Relaxed point defects in Al13Ge2Zr5 (I-4)

Each is one defect in a periodic cell, named by the atoms that it adds and removes. Nearby atoms may have rearranged, and its site needn't be the most stable one. Unless it was free, the lattice is the bulk crystal's, which may come from another functional.

One Zr vacancy (Al52Ge8Zr19), relaxed in r2SCAN:
79
Lattice="4.4478 -4.4478 8.7021 -4.4478 4.4478 8.7021 0 -17.7914 0" pbc="T T T"
Al 0.009 -13.327 0.102
Al -0.01 -4.445 0.08
Zr 0.938 -15.129 2.091
Zr -0.945 -11.546 2.089
Zr 0.936 -6.236 2.088
Zr -0.941 -2.651 2.088
Al 0.003 -17.79 2.182
Al 0.123 -8.939 2.162
Al -0.883 -16.004 4.33
Al 0.007 -13.34 4.344
Al 0.892 -10.675 4.304
Al -1.766 -9.778 4.348
Al 1.782 -8.002 4.31
Al -0.874 -7.123 4.305
Al 0.877 -1.784 4.329
Al -1.767 -0.894 4.341
Al 1.769 -16.896 4.355
Al 0.002 -4.449 4.351
Al 0.897 -15.119 6.512
Al -0.889 -11.565 6.48
Al 0.89 -6.22 6.481
Al -0.91 -2.685 6.523
Zr -1.799 -14.279 6.617
Zr 1.806 -12.406 6.604
Zr 0.011 -8.897 6.603
Zr -1.798 -5.391 6.61
Zr 1.795 -3.505 6.621
Zr -0.005 -0.006 6.621
Ge -2.682 0.883 6.619
Ge 2.671 -18.681 6.687
Ge 2.67 -9.78 6.676
Ge -2.668 -8.002 6.658
Al 0.006 -13.342 8.611
Al 1.769 -16.902 8.698
Al -0.902 -16.021 8.706
Al 2.71 -14.222 8.66
Al -2.682 -12.46 8.661
Al 0.907 -10.669 8.703
Al -1.763 -9.771 8.702
Al 1.765 -7.99 8.705
Al 2.672 -5.327 8.664
Al -0.049 -4.477 8.664
Al -2.669 -3.605 8.683
Al 0.878 -1.788 8.724
Al -1.785 -0.905 8.702
Al -3.578 2.686 8.747
Al 3.572 -20.473 8.754
Al 3.587 -11.583 8.758
Al -0.914 -7.065 8.756
Al -3.522 -6.191 8.781
Ge 0.882 -15.123 10.745
Ge -0.881 -11.57 10.738
Ge 0.758 -6.188 10.727
Ge -0.945 -2.819 10.719
Zr -1.73 -14.211 10.79
Zr 1.74 -12.477 10.787
Zr 0 -8.899 10.788
Zr 1.729 -3.584 10.788
Zr -0.006 -0.003 10.787
Al 2.67 -18.687 10.909
Al 2.674 -9.794 10.887
Al -2.634 -7.867 10.874
Al -2.676 0.902 10.895
Al 0.889 -10.665 13.048
Al -0.885 -7.117 13.009
Al -0.026 -4.457 12.975
Al 0.886 -1.77 13.043
Al 1.787 -16.909 13.088
Al -0.891 -16.02 13.06
Al 0.008 -13.342 13.056
Al -1.789 -9.77 13.076
Al 1.792 -8.012 13.066
Al -1.781 -0.874 13.075
Al 0.008 -8.896 15.189
Al -0.004 0.001 15.24
Zr 0.873 -15.066 15.329
Zr -0.873 -11.623 15.32
Zr 0.853 -6.17 15.293
Zr -0.876 -2.719 15.297

One Al vacancy (Al51Ge8Zr20), relaxed in r2SCAN:
79
Lattice="4.4478 -4.4478 8.7021 -4.4478 4.4478 8.7021 0 -17.7914 0" pbc="T T T"
Al 0.03 -13.35 0.093
Al 0.015 -4.437 0.096
Zr 0.948 -15.153 2.087
Zr -0.933 -11.547 2.081
Zr 0.939 -6.236 2.091
Zr -0.937 -2.656 2.091
Al -0.001 -8.891 2.178
Al -0.001 -0.005 2.183
Al 1.789 -16.893 4.348
Al -0.873 -16.01 4.322
Al 0.884 -10.675 4.334
Al -1.769 -9.788 4.347
Al -0.887 -7.114 4.328
Al -0.011 -4.449 4.348
Al 0.879 -1.781 4.323
Al 0.014 -13.344 4.351
Al 1.766 -8.013 4.359
Al -1.778 -0.89 4.351
Al 0.902 -15.11 6.509
Al -0.891 -11.563 6.498
Al 0.894 -6.232 6.503
Al -0.909 -2.671 6.501
Zr 0.001 -17.789 6.614
Zr -1.797 -14.28 6.609
Zr 1.796 -12.402 6.596
Zr -0.002 -8.89 6.589
Zr -1.801 -5.386 6.621
Zr 1.79 -3.515 6.611
Ge 2.678 -18.678 6.657
Ge -2.669 -8.019 6.676
Ge -2.673 0.892 6.662
Ge 2.627 -9.803 6.8
Al 0.017 -13.268 8.607
Al -2.7 -12.478 8.649
Al -0.011 -4.448 8.609
Al 1.784 -16.897 8.696
Al -0.878 -15.992 8.707
Al 2.669 -14.182 8.654
Al -1.7 -9.828 8.685
Al 1.753 -8.076 8.706
Al -0.88 -7.16 8.706
Al 2.669 -5.349 8.652
Al -2.717 -3.566 8.653
Al 0.896 -1.775 8.707
Al -1.774 -0.888 8.695
Al 3.571 -20.487 8.751
Al 3.508 -11.55 8.76
Al -3.572 -6.208 8.75
Al -3.572 2.685 8.751
Ge -0.835 -11.545 10.615
Ge 0.889 -15.107 10.733
Ge 0.883 -6.233 10.73
Ge -0.891 -2.674 10.745
Zr 0.007 -17.786 10.789
Zr -1.728 -14.2 10.79
Zr 1.732 -12.482 10.809
Zr -0.004 -8.891 10.813
Zr -1.731 -5.316 10.779
Zr 1.729 -3.582 10.787
Al 2.683 -18.69 10.899
Al 2.661 -9.8 10.892
Al -2.666 -8.003 10.902
Al -2.665 0.907 10.902
Al 0.006 -13.333 13.046
Al 0.887 -10.667 13.043
Al 1.793 -16.911 13.083
Al -0.887 -16.017 13.052
Al -1.77 -9.778 13.076
Al 1.769 -8.015 13.082
Al -0.905 -7.12 13.059
Al -0.022 -4.457 13.058
Al 0.893 -1.774 13.052
Al -1.789 -0.883 13.08
Al -0.01 -8.89 15.221
Al -0.006 -0.01 15.223
Zr 0.866 -15.084 15.32
Zr -0.866 -11.615 15.328
Zr 0.858 -6.164 15.319
Zr -0.871 -2.727 15.316

One Ge vacancy (Al52Ge7Zr20), relaxed in r2SCAN:
79
Lattice="4.4478 -4.4478 8.7021 -4.4478 4.4478 8.7021 0 -17.7914 0" pbc="T T T"
Al -0.003 -13.344 0.097
Al 0.004 -4.446 0.093
Zr 0.877 -15.119 2.088
Zr -0.936 -11.549 2.095
Zr 0.935 -6.241 2.093
Zr -0.93 -2.65 2.094
Al 0.041 -17.776 2.183
Al -0.003 -8.897 2.179
Al 1.803 -16.881 4.288
Al -0.873 -16.011 4.321
Al 0.005 -13.345 4.348
Al 0.877 -10.68 4.33
Al -0.888 -7.109 4.321
Al 0.888 -1.777 4.318
Al -1.775 -9.784 4.357
Al 1.762 -8.006 4.356
Al 0 -4.448 4.351
Al -1.765 -0.89 4.353
Al 0.904 -15.114 6.498
Al -0.9 -11.571 6.484
Al 0.894 -6.226 6.497
Al -0.898 -2.672 6.498
Ge 2.677 -18.674 6.633
Zr 0.003 -17.792 6.612
Zr -1.793 -14.278 6.624
Zr 1.789 -12.403 6.623
Zr -0.003 -8.902 6.63
Zr -1.801 -5.383 6.608
Zr 1.797 -3.512 6.615
Ge 2.663 -9.784 6.712
Ge -2.672 -8.015 6.683
Ge -2.671 0.889 6.666
Al -0.004 -4.447 8.615
Al 1.777 -16.898 8.699
Al -0.887 -16.019 8.709
Al 2.69 -14.223 8.654
Al -0.009 -13.312 8.671
Al -2.649 -12.45 8.724
Al 1.776 -8 8.701
Al -0.904 -7.115 8.708
Al 2.685 -5.33 8.656
Al -2.69 -3.572 8.653
Al 0.895 -1.775 8.707
Al -1.774 -0.899 8.699
Al 3.573 -20.476 8.754
Al 3.565 -11.582 8.755
Al 0.854 -10.687 8.787
Al -1.758 -9.822 8.774
Al -3.575 -6.209 8.751
Al -3.565 2.686 8.754
Ge 0.885 -6.22 10.747
Ge -0.884 -2.677 10.73
Ge 0.881 -15.095 10.759
Zr -1.729 -14.259 10.779
Zr 1.786 -12.498 10.785
Zr 0.016 -8.813 10.788
Zr -1.743 -5.313 10.795
Zr 1.738 -3.59 10.792
Zr 0.003 -0.004 10.794
Al 2.673 -18.688 10.892
Al 2.636 -9.808 10.9
Al -2.663 -8.023 10.899
Al -2.667 0.897 10.893
Al -0.009 -13.31 12.99
Al 0.857 -10.678 12.99
Al -1.775 -9.797 13.018
Al 1.784 -16.913 13.084
Al -0.882 -16.021 13.055
Al 1.782 -8.018 13.078
Al -0.904 -7.126 13.058
Al -0.007 -4.451 13.056
Al 0.897 -1.77 13.054
Al -1.779 -0.877 13.082
Al -0.01 -8.901 15.19
Al 0.009 -17.786 15.252
Zr 0.872 -15.072 15.332
Zr -0.863 -11.62 15.313
Zr 0.866 -6.178 15.322
Zr -0.869 -2.716 15.319
